Relaxed point defects in GaAs (Pa-3)

Each is one defect in a periodic cell, named by the atoms that it adds and removes. Nearby atoms may have rearranged, and its site needn't be the most stable one. Unless it was free, the lattice is the bulk crystal's, which may come from another functional.

One interstitial H atom (As8Ga8H), relaxed in r2SCAN with the lattice free:
17
Lattice="6.9709 0.0696 0.0696 7.0405 7.0405 0 7.0405 0 7.0405" pbc="T T T"
H 10.529 3.622 0.128
As 6.121 2.558 1.081
Ga 9.537 4.614 1.12
As 11.551 6.186 1.123
Ga 8.191 1.185 1.249
Ga 4.679 1.215 2.496
Ga 12.966 4.743 2.466
As 15.06 6.132 2.638
As 9.534 2.6 2.692
As 11.594 4.575 4.536
As 6.068 1.043 4.589
Ga 16.448 5.96 4.732
Ga 8.161 2.432 4.762
Ga 12.936 5.99 5.978
As 9.576 0.989 6.104
Ga 11.59 2.561 6.107
As 15.006 4.617 6.146
